Relaxed structures from a DFT study of these cases:
- an O vacancy near the interface of amorphous Al2O3 on bixbyite In2O3(001)
- an O vacancy with added H near the interface of amorphous Al2O3 on bixbyite In2O3(001)

They can include metastable forms and reference structures, such as a clean host or a free molecule. Learned potentials proposed many of the starting structures, and made any amorphous part.

A periodic cell (Al44HIn48O138, net moment 1 μB), relaxed in r2SCAN:
231
Lattice="10.1571 0 0 0 10.1571 0 0 0 26.5713" pbc="T T T"
O 6.546 4.085 0.052
O 1.908 4.446 0.189
O 3.872 9.453 0.302
In 2.656 7.773 0.965
In 7.882 2.701 1.108
In 0.085 4.942 1.082
In 0.203 9.835 1.082
In 5.284 0.557 1.234
In 2.708 2.784 1.242
In 7.604 7.747 1.166
In 5.344 5.436 1.254
O 9.307 1.252 2.073
O 1.206 6.433 2.117
O 6.306 9.097 2.12
O 4.208 4.02 2.199
O 4.003 6.79 2.317
O 1.72 9.169 2.394
O 3.668 1.327 2.524
O 8.74 4.136 2.46
O 6.788 6.33 2.517
O 9.077 8.662 2.46
O 6.502 1.748 2.583
O 1.365 3.65 2.655
In 7.822 0.133 3.328
In 2.663 5.25 3.325
In 9.983 2.68 3.685
In 0.484 7.758 3.655
In 5.515 7.761 3.678
In 4.928 2.676 3.76
In 2.669 0.158 3.993
In 7.798 5.226 4.062
O 4 8.73 4.75
O 1.36 1.713 4.819
O 6.453 3.679 4.817
O 9.108 6.813 4.793
O 6.79 9.196 4.844
O 8.749 1.276 4.859
O 3.669 4.142 4.889
O 1.732 6.363 4.875
O 9.22 4.037 5.248
O 6.326 6.443 5.23
O 1.252 9.117 5.197
O 4.106 1.342 5.264
In 0.164 0.502 6.223
In 2.695 2.713 6.225
In 7.786 2.704 6.233
In 5.229 4.908 6.24
In 0.165 5.59 6.227
In 2.677 7.788 6.22
In 7.764 7.787 6.21
In 5.236 9.977 6.21
O 6.344 1.373 7.181
O 1.279 4.057 7.208
O 4.11 6.451 7.197
O 9.195 9.127 7.177
O 3.652 9.219 7.543
O 1.728 1.29 7.579
O 9.127 1.739 7.64
O 6.811 4.138 7.557
O 8.745 6.371 7.551
O 6.424 8.761 7.621
O 4.034 3.673 7.669
O 1.351 6.827 7.651
In 7.766 0.176 8.401
In 2.698 5.255 8.437
In 4.878 7.805 8.748
In 0.512 2.714 8.762
In 5.585 2.719 8.773
In 9.966 7.8 8.759
In 2.694 0.183 9.103
In 7.785 5.262 9.089
O 6.435 6.844 9.839
O 6.813 1.297 9.943
O 4.032 1.754 9.938
O 9.137 3.686 9.872
O 1.344 8.775 9.896
O 8.738 9.233 9.945
O 1.733 4.144 9.996
O 3.653 6.393 9.973
O 6.385 4.08 10.313
O 9.213 6.455 10.336
O 4.106 9.168 10.319
O 1.268 1.383 10.363
In 5.219 0.548 11.311
In 2.694 2.702 11.346
In 7.812 2.731 11.27
In 0.166 4.906 11.3
In 5.273 5.63 11.277
In 2.697 7.838 11.294
In 7.749 7.809 11.275
In 0.136 10.012 11.301
O 4.157 4.061 12.186
O 6.3 9.151 12.235
O 9.209 1.393 12.386
O 1.256 6.45 12.354
O 6.451 1.833 12.627
O 6.826 6.387 12.617
O 8.791 4.139 12.651
O 4.046 6.909 12.693
O 9.113 8.783 12.661
O 1.694 9.207 12.678
O 1.406 3.678 12.79
O 3.644 1.339 12.862
In 7.699 0.157 13.412
In 2.766 5.306 13.39
In 4.959 2.788 13.817
In 0.426 7.759 13.809
In 10.016 2.757 13.914
In 5.534 7.786 13.914
In 7.918 5.345 14.152
In 2.58 0.096 14.266
O 3.987 4.408 14.842
O 8.958 7.005 14.915
O 6.985 9.013 14.883
O 4.169 9.083 15.021
O 1.09 1.44 15.098
O 6.76 3.609 15.054
O 8.701 1.145 15.21
O 5.811 1.31 15.191
O 6.178 6.229 15.277
O 2.119 6.308 15.261
O 9.391 4.188 15.366
O 1.145 8.926 15.478
Al 7.278 2.038 15.773
Al 7.987 8.096 15.93
Al 4.79 0.21 16.063
Al 10.14 0.192 16.081
Al 5.972 4.757 16.17
O 3.367 1.22 16.322
Al 3.112 5.007 16.289
O 1.68 3.922 16.458
Al 1.918 2.117 16.734
Al 0.12 4.819 16.73
Al 1.738 7.394 16.664
O 9.142 9.066 16.916
O 4.649 4.086 17.143
O 7.434 4.908 17.349
O 0.21 6.536 17.26
O 7.04 7.677 17.36
O 0.609 1.103 17.524
O 5.642 10.007 17.536
O 7.341 2.1 17.551
O 3.069 6.28 17.587
O 1.451 8.56 18.073
O 9.784 3.96 18.324
Al 9.844 8.099 18.329
Al 8.01 3.543 18.363
Al 7.45 6.333 18.36
O 2.425 2.747 18.512
Al 4.14 3.191 18.549
Al 5.855 8.454 18.478
Al 6.55 0.876 18.709
O 4.18 8.237 18.983
Al 0.698 0.671 19.229
O 5.942 6.506 19.231
Al 3.816 6.411 19.274
O 5.008 1.827 19.407
Al 1.07 3.55 19.396
O 8.77 6.945 19.415
Al 2.567 8.724 19.411
O 4.223 4.569 19.642
O 6.809 9.435 19.591
O 9.705 9.495 19.62
O 6.939 3.917 19.697
O 2.351 0.262 19.908
O 7.721 1.448 20.063
O 0.272 2.137 20.19
O 2.265 7.204 20.235
O 1.795 4.684 20.493
Al 5.955 5.277 20.582
Al 8.209 9.834 20.664
Al 3.975 1.017 20.814
Al 6.489 2.571 20.909
O 4.413 6.28 21.201
Al 8.556 6.8 21.231
Al 3.66 4.27 21.361
Al 9.245 2.267 21.577
O 3.091 2.462 21.581
Al 1.671 6.173 21.593
H 1.464 0.659 21.683
O 5.433 3.93 21.748
O 7.297 5.7 21.68
O 3.83 9.455 21.723
O 5.56 1.226 21.752
O 7.88 8.376 21.803
O 9.158 0.53 22.028
O 10.048 6.143 21.968
O 7.756 2.977 22.101
Al 4.042 7.685 22.168
O 0.165 3.379 22.539
O 1.505 0.621 22.659
Al 1.894 3.08 22.804
O 2.631 4.758 22.785
O 2.398 7.449 22.817
Al 6.89 4.229 23.088
Al 3.028 9.937 23.214
Al 9.892 4.984 23.379
Al 6.939 8.287 23.368
Al 10.096 10.104 23.399
Al 5.742 1.168 23.497
O 5.199 7.783 23.515
O 0.048 8.462 23.933
O 6.943 10.026 23.976
O 4.128 0.795 24.11
O 6.118 2.742 24.14
O 8.383 4.67 24.146
O 6.083 5.415 24.122
O 0.864 5.814 24.502
O 7.911 7.343 24.456
Al 1.705 7.682 24.547
O 1.761 3.009 24.553
O 9.561 1.011 24.748
O 2.34 9.407 24.683
Al 4.822 6.368 24.901
Al 2.37 4.88 25.124
Al 7.432 5.745 25.302
Al 7.955 0.36 25.383
O 4.138 4.597 25.383
O 3.109 6.796 25.378
Al 9.403 7.732 25.425
Al 0.507 2.244 25.574
Al 5.287 3.267 25.598
Al 3.206 0.484 25.756
O 5.998 6.739 26.28
O 0.859 8.009 26.297
O 8.612 9.148 26.305
O 4.226 1.997 26.402
O 6.94 1.212 26.469
O 9.578 3.218 26.495
O 8.769 6.316 26.545
O 1.599 1.172 26.555

A periodic cell (Al44HIn48O138, charge -1), relaxed in r2SCAN:
231
Lattice="10.1571 0 0 0 10.1571 0 0 0 26.5713" pbc="T T T"
O 9.561 3.188 0.001
O 6.587 4.033 0.07
O 1.96 4.554 0.225
O 3.86 9.382 0.295
In 2.617 7.719 0.969
In 0.088 4.926 1.08
In 0.189 9.795 1.099
In 7.86 2.665 1.157
In 2.716 2.8 1.196
In 5.314 5.387 1.199
In 7.601 7.696 1.155
In 5.247 0.506 1.256
O 9.29 1.213 2.08
O 1.171 6.422 2.136
O 6.3 9.054 2.106
O 4.215 3.982 2.204
O 3.986 6.745 2.281
O 1.708 9.131 2.395
O 3.636 1.308 2.506
O 8.742 4.118 2.478
O 6.762 6.282 2.49
O 9.063 8.621 2.451
O 6.482 1.699 2.598
O 1.363 3.617 2.631
In 7.811 0.093 3.334
In 2.652 5.22 3.316
In 9.98 2.66 3.685
In 0.468 7.734 3.672
In 5.497 7.717 3.658
In 4.912 2.648 3.76
In 2.655 0.136 3.984
In 7.781 5.201 4.056
O 3.988 8.7 4.729
O 1.35 1.692 4.815
O 6.441 3.651 4.815
O 9.091 6.786 4.793
O 6.774 9.161 4.835
O 8.74 1.249 4.857
O 3.654 4.119 4.887
O 1.724 6.332 4.875
O 9.211 4.011 5.25
O 6.312 6.416 5.217
O 1.242 9.095 5.196
O 4.091 1.314 5.255
In 0.153 0.481 6.22
In 2.685 2.691 6.222
In 7.777 2.68 6.227
In 5.218 4.884 6.233
In 0.156 5.563 6.226
In 2.672 7.763 6.212
In 7.75 7.76 6.204
In 5.226 9.952 6.196
O 6.33 1.351 7.176
O 1.273 4.035 7.214
O 4.105 6.429 7.195
O 9.183 9.104 7.168
O 8.739 6.349 7.548
O 3.646 9.198 7.532
O 1.718 1.27 7.573
O 9.117 1.719 7.639
O 6.802 4.118 7.556
O 1.348 6.803 7.649
O 6.416 8.739 7.613
O 4.024 3.651 7.667
In 7.755 0.157 8.387
In 2.693 5.235 8.434
In 4.873 7.785 8.735
In 9.962 7.782 8.745
In 0.504 2.696 8.757
In 5.58 2.703 8.766
In 2.695 0.171 9.091
In 7.78 5.243 9.082
O 6.43 6.825 9.83
O 6.814 1.282 9.94
O 4.029 1.747 9.947
O 9.137 3.677 9.871
O 1.338 8.765 9.881
O 8.728 9.219 9.935
O 1.732 4.132 10.011
O 3.653 6.369 9.98
O 6.379 4.061 10.321
O 9.21 6.445 10.336
O 4.104 9.152 10.309
O 1.27 1.377 10.36
In 5.224 0.531 11.29
In 2.689 2.695 11.348
In 7.82 2.718 11.261
In 0.17 4.901 11.295
In 5.275 5.62 11.273
In 2.69 7.821 11.272
In 7.737 7.794 11.254
In 0.124 10.006 11.268
O 4.157 4.06 12.222
O 6.291 9.138 12.232
O 9.224 1.385 12.387
O 1.261 6.437 12.356
O 6.463 1.812 12.623
O 6.823 6.377 12.613
O 9.094 8.778 12.642
O 1.677 9.197 12.65
O 8.81 4.126 12.658
O 4.039 6.918 12.704
O 1.437 3.673 12.834
O 3.643 1.337 12.873
In 7.707 0.147 13.394
In 2.784 5.311 13.407
In 4.977 2.782 13.791
In 0.394 7.755 13.765
In 10.031 2.742 13.914
In 5.528 7.804 13.902
In 7.925 5.338 14.141
In 2.558 0.077 14.224
O 4.113 4.503 14.897
O 8.964 6.989 14.922
O 6.98 9.023 14.874
O 6.757 3.621 15.018
O 4.143 9.125 15.048
O 1.121 1.424 15.132
O 8.713 1.147 15.201
O 5.801 1.338 15.202
O 2.11 6.274 15.265
O 6.222 6.279 15.28
O 9.382 4.152 15.39
O 1.118 8.909 15.441
Al 7.29 2.058 15.746
Al 7.951 8.067 15.912
Al 10.133 0.184 16.088
Al 4.764 0.26 16.081
Al 5.861 4.762 16.066
Al 3.113 5.011 16.316
O 3.4 1.292 16.471
O 1.684 3.923 16.467
Al 1.71 7.403 16.613
Al 0.117 4.823 16.721
Al 1.902 2.121 16.769
O 9.111 9.055 16.903
O 4.634 4.097 17.186
O 7.392 4.905 17.315
O 0.214 6.532 17.264
O 7.01 7.676 17.361
O 0.583 1.113 17.547
O 7.371 2.101 17.524
O 5.666 10.016 17.513
O 3.078 6.304 17.582
O 1.423 8.595 17.979
Al 7.987 3.565 18.327
Al 7.386 6.312 18.338
Al 9.822 8.099 18.303
O 9.771 4.005 18.353
Al 5.858 8.486 18.451
O 2.385 2.812 18.573
Al 4.129 3.171 18.567
Al 6.593 0.879 18.671
O 4.2 8.252 18.989
O 5.881 6.465 19.228
Al 0.72 0.675 19.254
Al 3.848 6.404 19.255
Al 2.562 8.728 19.277
O 5.033 1.786 19.375
Al 1.042 3.634 19.427
O 8.715 6.943 19.387
O 6.812 9.438 19.578
O 9.724 9.486 19.619
O 6.911 3.889 19.671
O 4.185 4.545 19.681
O 2.431 0.253 19.779
O 7.739 1.434 20.035
O 2.188 7.22 20.073
O 0.343 2.165 20.222
O 1.797 4.702 20.644
Al 5.907 5.21 20.561
Al 4.07 0.83 20.71
Al 8.22 9.841 20.665
H 2.251 2.154 20.845
Al 6.503 2.539 20.89
O 4.323 6.244 21.23
Al 8.456 6.803 21.198
O 3.05 2.312 21.386
Al 1.497 6.328 21.405
Al 3.627 4.347 21.462
Al 9.308 2.265 21.625
O 5.564 1.171 21.729
O 5.413 3.864 21.737
O 7.225 5.685 21.651
O 3.747 9.429 21.747
O 7.836 8.383 21.779
O 9.954 6.146 21.904
O 9.171 0.528 22.026
O 7.781 2.97 22.065
Al 3.984 7.662 22.231
O 0.215 3.375 22.573
O 2.317 7.28 22.705
O 1.487 0.953 22.942
Al 1.861 2.81 23.049
Al 6.892 4.188 23.084
O 2.864 4.32 23.058
Al 2.926 10.114 23.163
Al 10.148 0.046 23.418
Al 9.913 4.967 23.352
Al 6.924 8.275 23.357
Al 5.716 1.151 23.489
O 5.207 7.738 23.496
O 0.09 8.53 23.907
O 6.886 9.999 23.984
O 4.066 0.915 24.068
O 6.146 2.709 24.135
O 8.395 4.654 24.109
O 6.09 5.372 24.111
O 0.884 5.796 24.431
O 7.944 7.329 24.4
Al 1.723 7.608 24.477
O 2.513 9.255 24.576
O 9.465 1.021 24.775
O 1.654 3.024 24.765
Al 4.846 6.311 24.909
Al 2.421 4.807 25.086
O 3.129 6.695 25.243
Al 7.463 5.738 25.27
Al 7.902 0.327 25.397
Al 9.426 7.742 25.386
Al 5.337 3.186 25.638
O 4.214 4.555 25.55
Al 3.195 0.399 25.739
Al 0.426 2.164 25.659
O 0.895 7.971 26.237
O 6.038 6.716 26.252
O 8.605 9.118 26.292
O 4.214 1.928 26.402
O 1.565 1.047 26.527
O 6.89 1.19 26.476
O 8.792 6.306 26.502

A periodic cell (Al44HIn48O138, charge +1), relaxed in HSE06:
231
Lattice="10.1571 0 0 0 10.1571 0 0 0 26.5713" pbc="T T T"
O 6.446 4.049 0.175
O 1.972 4.503 0.277
O 3.904 9.575 0.41
In 2.739 7.864 1.037
In 7.895 2.752 1.137
In 0.125 4.992 1.145
In 0.24 9.917 1.109
In 7.657 7.812 1.175
In 5.338 0.639 1.282
In 2.739 2.83 1.301
In 5.414 5.492 1.324
O 9.338 1.308 2.114
O 6.356 9.148 2.148
O 1.251 6.489 2.159
O 4.22 4.106 2.264
O 4.061 6.85 2.372
O 1.743 9.24 2.434
O 8.76 4.185 2.5
O 9.118 8.725 2.489
O 3.698 1.396 2.581
O 6.852 6.404 2.552
O 6.532 1.792 2.65
O 1.386 3.7 2.708
In 7.854 0.177 3.352
In 2.692 5.297 3.359
In 10.003 2.723 3.716
In 0.508 7.806 3.677
In 5.565 7.824 3.704
In 4.944 2.731 3.799
In 2.698 0.206 4.03
In 7.822 5.27 4.095
O 6.471 3.729 4.844
O 9.136 6.85 4.817
O 4.032 8.772 4.776
O 8.776 1.318 4.881
O 1.376 1.745 4.85
O 3.684 4.178 4.934
O 1.752 6.405 4.898
O 6.821 9.236 4.871
O 1.281 9.154 5.219
O 4.124 1.379 5.3
O 9.231 4.075 5.277
O 6.346 6.481 5.252
In 0.179 0.532 6.24
In 7.8 2.734 6.25
In 0.182 5.624 6.245
In 2.696 7.817 6.237
In 7.779 7.817 6.231
In 5.249 10.004 6.231
In 2.708 2.742 6.253
In 5.245 4.944 6.265
O 6.365 1.397 7.181
O 1.289 4.082 7.223
O 4.113 6.474 7.211
O 9.208 9.152 7.182
O 1.736 1.314 7.597
O 9.139 1.755 7.644
O 6.815 4.156 7.566
O 8.751 6.392 7.561
O 6.426 8.787 7.631
O 3.662 9.239 7.558
O 4.044 3.702 7.688
O 1.357 6.848 7.658
In 7.777 0.194 8.403
In 2.696 5.271 8.448
In 0.516 2.729 8.775
In 5.583 2.727 8.776
In 4.879 7.822 8.761
In 9.964 7.809 8.769
In 2.685 0.188 9.12
In 7.785 5.271 9.099
O 6.426 6.839 9.825
O 6.803 1.305 9.922
O 4.026 1.755 9.936
O 9.13 3.692 9.858
O 1.339 8.778 9.899
O 8.737 9.232 9.932
O 1.726 4.149 10.003
O 3.648 6.401 9.971
O 6.367 4.082 10.301
O 9.213 6.456 10.33
O 4.084 9.165 10.322
O 1.258 1.383 10.365
In 5.209 0.541 11.3
In 7.796 2.729 11.257
In 0.157 4.905 11.311
In 5.251 5.617 11.273
In 2.68 7.826 11.306
In 7.736 7.804 11.265
In 0.124 10.008 11.303
In 2.685 2.701 11.354
O 4.138 4.056 12.225
O 6.295 9.144 12.203
O 9.179 1.378 12.369
O 1.25 6.435 12.374
O 6.431 1.813 12.589
O 8.764 4.129 12.595
O 6.804 6.372 12.573
O 9.093 8.784 12.636
O 4.021 6.874 12.679
O 1.665 9.189 12.668
O 3.616 1.32 12.835
O 1.402 3.669 12.794
In 7.668 0.137 13.41
In 2.763 5.291 13.443
In 4.935 2.735 13.8
In 0.377 7.746 13.798
In 9.995 2.721 13.877
In 5.521 7.75 13.884
In 7.866 5.304 14.123
In 2.554 0.055 14.262
O 8.901 6.98 14.848
O 4.05 4.414 14.919
O 4.153 9.021 14.949
O 6.95 8.975 14.86
O 6.692 3.554 15.017
O 5.782 1.238 15.12
O 1.016 1.371 15.064
O 8.645 1.104 15.206
O 9.365 4.188 15.225
O 6.166 6.196 15.221
O 2.086 6.204 15.292
O 1.116 8.851 15.476
Al 7.213 1.989 15.75
Al 7.929 8.028 15.902
Al 4.775 0.133 15.999
Al 10.093 0.12 16.073
O 3.326 1.135 16.148
Al 5.791 4.707 16.066
Al 3.05 4.938 16.36
O 1.616 3.835 16.45
Al 0.03 4.741 16.647
Al 1.898 2.003 16.68
Al 1.673 7.285 16.689
O 9.09 8.991 16.886
O 4.561 4.056 17.222
O 0.111 6.449 17.2
O 7.278 4.859 17.281
O 6.97 7.636 17.344
O 0.626 0.964 17.512
O 7.168 2.04 17.518
O 5.548 9.971 17.523
O 3.044 6.25 17.616
O 9.564 3.697 18.022
O 1.381 8.408 18.122
Al 7.822 3.491 18.281
Al 7.364 6.258 18.309
Al 9.757 8.023 18.305
O 2.381 2.58 18.429
Al 5.814 8.444 18.453
Al 4.03 3.167 18.622
Al 6.45 0.85 18.714
Al 0.846 3.324 19.046
O 4.168 8.174 19.011
Al 0.718 0.535 19.245
O 5.873 6.388 19.201
Al 3.893 6.353 19.299
O 4.941 1.799 19.422
O 8.681 6.883 19.383
Al 2.541 8.609 19.41
O 6.759 9.414 19.577
O 9.657 9.407 19.607
O 6.869 3.904 19.702
O 1.144 4.8 19.735
O 3.982 4.528 19.76
O 2.382 0.145 19.861
O 7.67 1.424 20.041
O 0.208 2.032 20.081
O 2.329 7.141 20.389
Al 8.191 9.825 20.645
Al 6.014 5.317 20.675
Al 3.939 0.955 20.811
Al 6.499 2.553 20.927
Al 1.434 5.754 21.061
Al 8.57 6.807 21.214
O 4.569 6.351 21.253
Al 9.246 2.242 21.497
Al 3.789 4.127 21.485
O 3.143 2.425 21.583
O 7.381 5.668 21.722
O 5.558 1.232 21.765
O 5.499 3.945 21.817
O 7.858 8.37 21.786
O 3.79 9.521 21.832
O 10.099 6.203 21.939
O 9.168 0.521 22.013
O 7.772 2.944 22.1
Al 4.106 7.749 22.178
O 2.358 4.734 22.271
O 0.129 3.404 22.406
H 1.761 7.682 22.403
Al 1.77 2.829 22.734
O 1.513 0.976 22.961
O 2.506 7.604 23.005
Al 7.04 4.235 23.134
Al 2.977 0.02 23.276
Al 0.008 0.129 23.417
Al 10.082 5.009 23.364
Al 6.973 8.348 23.374
Al 5.772 1.229 23.506
O 5.256 7.772 23.55
O 0.177 8.629 23.989
O 6.947 10.069 24.008
O 8.546 4.752 24.144
O 4.158 0.967 24.164
O 6.221 2.773 24.191
O 6.217 5.417 24.198
O 1.627 3.285 24.495
O 0.979 5.949 24.521
O 8.004 7.454 24.453
Al 1.814 7.814 24.731
O 9.524 1.133 24.789
O 2.514 9.467 24.773
Al 4.903 6.396 24.917
O 4.104 4.633 25.137
Al 2.344 4.944 25.218
Al 7.582 5.871 25.257
Al 7.968 0.423 25.402
Al 9.484 7.859 25.429
O 3.209 6.879 25.538
Al 0.5 2.361 25.571
Al 5.279 3.345 25.569
Al 3.272 0.582 25.811
O 6.081 6.753 26.313
O 8.667 9.226 26.337
O 0.919 8.122 26.375
O 6.983 1.226 26.548
O 1.623 1.296 26.544
O 4.244 2.101 26.455
O 9.601 3.308 26.566
O 8.85 6.411 26.552

A periodic cell (Al44HIn48O138, net moment 1 μB), relaxed in HSE06:
231
Lattice="10.1571 0 0 0 10.1571 0 0 0 26.5713" pbc="T T T"
O 6.453 4.003 0.172
O 1.957 4.511 0.27
O 3.877 9.497 0.359
In 2.684 7.79 0.96
In 7.878 2.696 1.122
In 0.092 4.956 1.092
In 0.218 9.849 1.08
In 5.297 0.584 1.249
In 2.717 2.799 1.243
In 7.617 7.768 1.154
In 5.361 5.444 1.272
O 9.318 1.251 2.105
O 1.198 6.44 2.149
O 6.317 9.104 2.136
O 4.197 4.055 2.244
O 4.012 6.804 2.333
O 1.72 9.181 2.42
O 8.745 4.141 2.485
O 6.801 6.354 2.53
O 9.08 8.676 2.481
O 3.669 1.352 2.554
O 6.502 1.74 2.631
O 1.376 3.639 2.686
In 7.829 0.135 3.332
In 2.656 5.253 3.321
In 9.983 2.683 3.689
In 0.487 7.769 3.655
In 5.527 7.775 3.673
In 4.92 2.69 3.768
In 2.67 0.166 3.998
In 7.798 5.234 4.065
O 1.355 1.71 4.84
O 6.447 3.691 4.829
O 9.113 6.816 4.807
O 4.012 8.736 4.76
O 8.751 1.284 4.87
O 3.663 4.147 4.914
O 1.735 6.369 4.883
O 6.795 9.2 4.856
O 6.326 6.448 5.236
O 1.26 9.121 5.21
O 4.104 1.345 5.28
O 9.211 4.044 5.261
In 0.161 0.506 6.226
In 2.692 2.715 6.231
In 7.782 2.707 6.233
In 5.225 4.911 6.243
In 0.163 5.596 6.226
In 2.678 7.787 6.218
In 7.76 7.79 6.213
In 5.234 9.977 6.212
O 6.347 1.372 7.181
O 1.276 4.06 7.207
O 4.102 6.449 7.199
O 9.188 9.131 7.175
O 3.648 9.214 7.544
O 1.722 1.293 7.586
O 9.124 1.737 7.638
O 6.803 4.135 7.557
O 8.738 6.373 7.554
O 1.341 6.827 7.646
O 6.414 8.764 7.622
O 4.032 3.677 7.675
In 7.76 0.178 8.402
In 2.688 5.255 8.435
In 0.505 2.715 8.764
In 5.579 2.716 8.776
In 4.868 7.806 8.751
In 9.955 7.796 8.76
In 2.684 0.177 9.107
In 7.775 5.258 9.091
O 6.419 6.836 9.832
O 6.798 1.3 9.936
O 4.023 1.742 9.929
O 9.122 3.677 9.866
O 1.333 8.772 9.887
O 8.73 9.224 9.926
O 1.715 4.14 9.979
O 3.639 6.4 9.96
O 6.375 4.08 10.298
O 9.198 6.446 10.325
O 4.091 9.166 10.313
O 1.26 1.376 10.353
In 5.201 0.546 11.322
In 2.687 2.697 11.343
In 7.787 2.727 11.278
In 0.145 4.893 11.299
In 5.253 5.62 11.275
In 2.688 7.835 11.299
In 7.73 7.806 11.271
In 0.124 10.012 11.298
O 4.14 4.053 12.163
O 6.297 9.154 12.22
O 1.241 6.441 12.345
O 9.178 1.383 12.371
O 6.424 1.826 12.629
O 8.758 4.133 12.63
O 6.804 6.382 12.595
O 9.1 8.786 12.625
O 1.36 3.663 12.742
O 4.034 6.886 12.678
O 1.685 9.203 12.655
O 3.627 1.32 12.839
In 7.679 0.143 13.425
In 2.741 5.283 13.38
In 0.395 7.762 13.784
In 4.924 2.743 13.854
In 9.998 2.739 13.908
In 5.526 7.756 13.921
In 7.876 5.321 14.141
In 2.572 0.069 14.276
O 3.825 4.254 14.805
O 8.922 6.994 14.85
O 6.991 8.964 14.87
O 4.176 9.059 14.976
O 1.064 1.413 15.067
O 6.721 3.581 15.082
O 8.681 1.134 15.195
O 5.805 1.256 15.204
O 6.124 6.155 15.244
O 2.148 6.284 15.247
O 9.346 4.17 15.32
O 1.112 8.904 15.43
Al 7.257 2.011 15.784
Al 8.006 8.075 15.938
Al 4.787 0.142 16.081
Al 10.147 0.178 16.081
O 3.345 1.161 16.244
Al 6.034 4.75 16.249
Al 3.058 4.932 16.278
O 1.604 3.868 16.41
Al 1.923 2.09 16.714
Al 0.057 4.773 16.71
Al 1.671 7.296 16.663
O 9.146 9.065 16.907
O 4.636 4.104 17.116
O 0.109 6.504 17.185
O 7.466 4.884 17.391
O 7.077 7.613 17.357
O 0.646 1.076 17.521
O 7.306 2.069 17.553
O 2.855 6.122 17.635
O 5.581 9.903 17.58
O 1.465 8.495 18.023
O 9.767 3.938 18.306
Al 9.864 8.147 18.349
Al 8.001 3.481 18.409
Al 7.601 6.328 18.399
O 2.459 2.778 18.458
Al 4.177 3.209 18.555
Al 5.865 8.305 18.573
Al 6.513 0.824 18.715
O 4.152 7.999 18.967
Al 0.769 0.712 19.262
Al 1.103 3.592 19.34
Al 2.609 8.715 19.344
O 5.015 1.822 19.377
Al 3.377 6.226 19.387
O 6.22 6.602 19.397
O 8.911 6.964 19.446
O 6.822 9.419 19.597
O 9.737 9.553 19.589
O 6.944 3.918 19.722
O 4.298 4.572 19.653
O 2.469 0.267 19.757
O 7.72 1.456 20.038
O 0.31 2.198 20.158
O 1.888 4.881 20.242
O 2.133 7.324 20.301
Al 5.957 5.326 20.596
Al 8.242 9.849 20.654
Al 3.943 1.026 20.774
Al 6.501 2.58 20.917
O 4.304 6.273 21.209
Al 8.581 6.796 21.252
Al 3.704 4.249 21.409
O 3.111 2.487 21.509
Al 9.275 2.283 21.557
Al 1.684 6.16 21.634
O 5.544 1.242 21.736
O 7.323 5.691 21.734
H 0.922 8.952 21.69
O 5.462 3.959 21.786
O 7.912 8.385 21.797
O 3.75 9.512 21.78
O 9.179 0.557 22.015
O 10.071 6.131 21.997
O 7.77 2.962 22.106
Al 4.002 7.729 22.194
O 0.159 3.409 22.49
O 2.507 4.685 22.675
Al 1.837 2.882 22.813
O 2.42 7.348 22.868
O 1.51 1.013 22.973
Al 6.955 4.254 23.086
Al 2.947 0.019 23.204
Al 6.956 8.316 23.341
Al 0.027 0.089 23.391
Al 9.981 4.972 23.4
Al 5.743 1.208 23.481
O 5.238 7.747 23.484
O 0.128 8.593 23.984
O 6.913 10.041 23.982
O 4.124 0.936 24.13
O 6.175 2.749 24.172
O 8.452 4.706 24.164
O 6.144 5.404 24.179
O 7.965 7.417 24.446
Al 1.775 7.716 24.547
O 1.649 3.186 24.594
O 0.879 5.893 24.561
O 2.517 9.364 24.655
O 9.505 1.067 24.778
Al 4.845 6.364 24.899
Al 2.334 4.884 25.164
Al 7.513 5.842 25.247
O 4.116 4.601 25.296
Al 7.943 0.365 25.377
Al 9.468 7.801 25.416
O 3.153 6.827 25.465
Al 0.478 2.269 25.573
Al 5.274 3.285 25.583
Al 3.238 0.489 25.753
O 6.039 6.731 26.297
O 0.898 8.097 26.343
O 8.63 9.17 26.328
O 4.226 2.021 26.439
O 1.602 1.191 26.53
O 6.96 1.175 26.527
O 8.805 6.365 26.547
O 9.594 3.231 26.567
